Relaxed surfaces of GeAsSe (Pnna)

Miller indices refer to the conventional cell with roughly a = 5.1 Å, b = 10.1 Å, c = 11.7 Å. A slab's termination, or an adsorbate's site, needn't be the most stable one. Unless it was free, the lattice is the bulk crystal's, which may come from another functional.

A (001) slab (8 As, 8 Ge and 8 Se atoms), relaxed in r2SCAN+rVV10:
24
Lattice="5.059 0 0 0 10.0616 0 0 0 22.8403" pbc="T T F"
Se 4.717 3.452 6.725
Se 2.871 6.61 6.725
As 2.146 0.856 6.992
As 0.383 9.205 6.992
Ge 3.794 5.031 8.203
Ge 1.049 2.512 8.405
Ge 1.48 7.549 8.405
Ge 3.794 0 8.612
As 2.145 4.171 9.822
As 0.385 5.891 9.822
Se 4.711 1.585 10.087
Se 2.877 8.477 10.087
Se 2.182 1.585 12.753
Se 0.348 8.477 12.753
As 4.674 4.171 13.019
As 2.914 5.891 13.019
Ge 1.265 0 14.229
Ge 3.579 2.512 14.436
Ge 4.01 7.549 14.436
Ge 1.265 5.031 14.637
As 4.676 0.856 15.848
As 2.913 9.205 15.848
Se 2.188 3.452 16.116
Se 0.342 6.61 16.116

A (001) slab (16 As, 16 Ge and 16 Se atoms), relaxed in r2SCAN+rVV10 with the first 24 atoms held:
48
Lattice="5.059 0 0 0 10.0616 0 0 0 34.1693" pbc="T T F"
Se 2.146 1.579 12.614
Se 0.384 8.483 12.614
As 4.659 4.161 12.821
As 2.929 5.901 12.821
Ge 1.265 0 14.107
Ge 3.572 2.515 14.252
Ge 4.016 7.546 14.252
Ge 1.265 5.031 14.397
As 4.659 0.87 15.684
As 2.929 9.191 15.684
Se 2.146 3.452 15.89
Se 0.384 6.61 15.89
Se 4.675 3.452 18.279
Se 2.913 6.61 18.279
As 2.13 0.87 18.485
As 0.4 9.191 18.485
Ge 3.794 5.031 19.772
Ge 1.043 2.515 19.917
Ge 1.487 7.546 19.917
Ge 3.794 0 20.062
As 2.13 4.161 21.348
As 0.4 5.901 21.348
Se 4.675 1.579 21.555
Se 2.913 8.483 21.555
Se 4.717 3.454 6.577
Se 2.871 6.607 6.577
As 2.144 0.858 6.838
As 0.385 9.203 6.838
Ge 3.794 5.031 8.059
Ge 1.049 2.511 8.256
Ge 1.481 7.55 8.256
Ge 3.794 0 8.453
As 2.143 4.169 9.675
As 0.386 5.893 9.675
Se 4.709 1.58 9.934
Se 2.88 8.481 9.934
Se 2.179 1.58 24.235
Se 0.35 8.481 24.235
As 4.673 4.169 24.495
As 2.916 5.893 24.495
Ge 1.265 0 25.716
Ge 3.578 2.511 25.914
Ge 4.01 7.55 25.914
Ge 1.265 5.031 26.11
As 4.674 0.858 27.332
As 2.915 9.203 27.332
Se 2.188 3.454 27.592
Se 0.342 6.607 27.592
